Relaxed structures: P-3m1 Li2CeN2(0001) on Pn-3m Cu2O(111)

3 cells of Li2CeN2(0001) on 1 of Cu2O(111), with [01-10] along [10-1]; the film is strained by −3.0% and −3.0% in the plane and +1.9% along its normal. The learned potential PET-MAD placed the film on the substrate, for up to three pairs of terminations. DFT then relaxed up to 6 Å on each side of the interface, with the rest of the substrate held and the rest of the film rigid, and the same atoms of each slab alone.

The interface (15 Ce, 36 Cu, 30 Li, 30 N and 18 O atoms), relaxed in r2SCAN+rVV10:
129
Lattice="5.996 0 0 -2.998 5.1927 0 0 0 61.44" pbc="T T F"
O 2.999 1.243 6.605
Cu 1.519 0.443 7.259
Cu 4.487 0.474 7.276
Cu 2.973 2.923 7.271
Cu 0.066 2.376 7.488
O 2.997 4.707 7.762
O -0.016 3.453 9.051
Cu 3.002 4.97 9.6
Cu -0.008 5.177 9.629
Cu -1.496 2.603 9.716
Cu 1.473 2.617 9.723
O 2.985 1.713 10.237
O 0 0 11.435
Cu 0 1.731 12.047
Cu 2.998 1.731 12.047
Cu -1.499 4.327 12.047
Cu 1.499 4.327 12.047
O 0 3.462 12.659
O 2.998 1.731 13.883
Cu 1.499 0.865 14.495
Cu 4.497 0.865 14.495
Cu 0 3.462 14.495
Cu 2.998 3.462 14.495
O 0 0 15.107
O 0 3.462 16.33
Cu 0 0 16.942
Cu 2.998 0 16.942
Cu -1.499 2.596 16.942
Cu 1.499 2.596 16.942
O 2.998 1.731 17.554
O 0 0 18.778
Cu 0 1.731 19.39
Cu 2.998 1.731 19.39
Cu -1.499 4.327 19.39
Cu 1.499 4.327 19.39
O 0 3.462 20.002
O 2.998 1.731 21.226
Cu 1.499 0.865 21.838
Cu 4.497 0.865 21.838
Cu 0 3.462 21.838
Cu 2.998 3.462 21.838
O 0.001 0.001 22.39
O 0.031 3.459 23.663
Cu 2.974 5.178 24.206
Cu 3.046 0.047 24.31
Cu 1.556 2.55 24.306
Cu 4.476 2.55 24.257
O 3.026 1.734 25.137
O 2.99 5.127 26.028
Cu -1.395 4.258 26.209
Cu -0.084 1.725 26.34
Cu 1.467 4.194 26.393
Cu 3.246 2.006 27.127
O -0.009 3.387 27.063
Li 1.181 2.41 28.512
Li -1.24 3.752 28.519
Li 4.653 0.489 28.557
N 3.415 2.177 29.013
N 0.43 0.564 29.649
N 0.496 3.964 29.746
Ce 2.493 0.551 30.681
Ce 2.51 3.972 30.767
Ce -0.506 2.245 30.917
N 4.49 0.504 32.079
N 1.49 2.244 32.084
N -1.515 4.005 32.079
Li 0.528 0.489 32.97
Li 3.443 2.232 33
Li 0.498 4.035 32.958
Li 4.487 0.521 34.143
Li 1.489 2.252 34.143
Li -1.508 3.983 34.143
N 0.491 0.521 35.043
N 3.489 2.252 35.043
N 0.491 3.983 35.043
Ce 2.488 0.521 36.325
Ce -0.51 2.251 36.325
Ce 2.488 3.982 36.325
N 4.487 0.521 37.605
N 1.488 2.252 37.605
N -1.509 3.983 37.605
Li 0.49 0.52 38.505
Li 3.488 2.251 38.505
Li 0.49 3.982 38.505
Li 4.487 0.521 39.675
Li 1.489 2.252 39.675
Li -1.508 3.983 39.675
N 0.491 0.521 40.575
N 3.489 2.252 40.575
N 0.491 3.983 40.575
Ce 2.488 0.521 41.857
Ce -0.51 2.251 41.857
Ce 2.488 3.982 41.857
N 4.487 0.521 43.137
N 1.488 2.252 43.137
N -1.509 3.983 43.137
Li 0.49 0.52 44.038
Li 3.488 2.251 44.038
Li 0.49 3.982 44.038
Li 4.487 0.521 45.207
Li 1.489 2.252 45.207
Li -1.508 3.983 45.207
N 0.491 0.521 46.107
N 3.489 2.252 46.107
N 0.491 3.983 46.107
Ce 2.488 0.521 47.389
Ce -0.51 2.251 47.389
Ce 2.488 3.982 47.389
N 4.487 0.521 48.67
N 1.488 2.252 48.67
N -1.509 3.983 48.67
Li 0.49 0.52 49.57
Li 3.488 2.251 49.57
Li 0.49 3.982 49.57
Li 4.488 0.52 50.677
Li 1.49 2.251 50.677
Li -1.508 3.982 50.677
N 0.493 0.52 51.58
N 3.491 2.251 51.58
N 0.493 3.982 51.58
Ce 2.492 0.524 52.854
Ce -0.506 2.255 52.854
Ce 2.492 3.986 52.854
N 4.486 0.519 54.144
N 1.488 2.25 54.144
N -1.51 3.981 54.144
Li 0.491 0.519 55.018
Li 3.489 2.249 55.018
Li 0.491 3.98 55.018

The strained slab of P-3m1 Li2CeN2(0001) alone (15 Ce, 30 Li and 30 N atoms), relaxed in r2SCAN+rVV10:
75
Lattice="5.996 0 0 -2.998 5.1927 0 0 0 40.32" pbc="T T F"
Li 4.535 0.53 6.932
Li 1.537 2.261 6.932
Li -1.461 3.992 6.932
N 0.538 0.531 7.805
N 3.536 2.262 7.805
N 0.538 3.993 7.805
Ce 2.537 0.531 9.102
Ce -0.461 2.262 9.102
Ce 2.537 3.993 9.102
N 4.535 0.531 10.388
N 1.537 2.262 10.388
N -1.461 3.993 10.388
Li 0.538 0.531 11.288
Li 3.536 2.262 11.288
Li 0.538 3.993 11.288
Li 4.535 0.532 12.447
Li 1.537 2.263 12.447
Li -1.461 3.994 12.447
N 0.539 0.532 13.346
N 3.537 2.263 13.346
N 0.539 3.994 13.346
Ce 2.536 0.531 14.628
Ce -0.462 2.262 14.628
Ce 2.536 3.993 14.628
N 4.534 0.532 15.909
N 1.536 2.263 15.909
N -1.462 3.994 15.909
Li 0.537 0.531 16.809
Li 3.535 2.262 16.809
Li 0.537 3.993 16.809
Li 4.535 0.532 17.979
Li 1.537 2.263 17.979
Li -1.461 3.994 17.979
N 0.539 0.532 18.878
N 3.537 2.263 18.878
N 0.539 3.994 18.878
Ce 2.536 0.531 20.16
Ce -0.462 2.262 20.16
Ce 2.536 3.993 20.16
N 4.534 0.532 21.441
N 1.536 2.263 21.441
N -1.462 3.994 21.441
Li 0.537 0.531 22.341
Li 3.535 2.262 22.341
Li 0.537 3.993 22.341
Li 4.535 0.532 23.511
Li 1.537 2.263 23.511
Li -1.461 3.994 23.511
N 0.539 0.532 24.41
N 3.537 2.263 24.41
N 0.539 3.994 24.41
Ce 2.536 0.531 25.692
Ce -0.462 2.262 25.692
Ce 2.536 3.993 25.692
N 4.534 0.532 26.973
N 1.536 2.263 26.973
N -1.462 3.994 26.973
Li 0.537 0.531 27.873
Li 3.535 2.262 27.873
Li 0.537 3.993 27.873
Li 4.535 0.531 28.98
Li 1.537 2.262 28.98
Li -1.461 3.993 28.98
N 0.541 0.531 29.884
N 3.539 2.261 29.884
N 0.541 3.992 29.884
Ce 2.54 0.535 31.158
Ce -0.458 2.266 31.158
Ce 2.54 3.997 31.158
N 4.533 0.53 32.447
N 1.536 2.261 32.447
N -1.462 3.991 32.447
Li 0.539 0.529 33.322
Li 3.537 2.26 33.322
Li 0.539 3.991 33.322
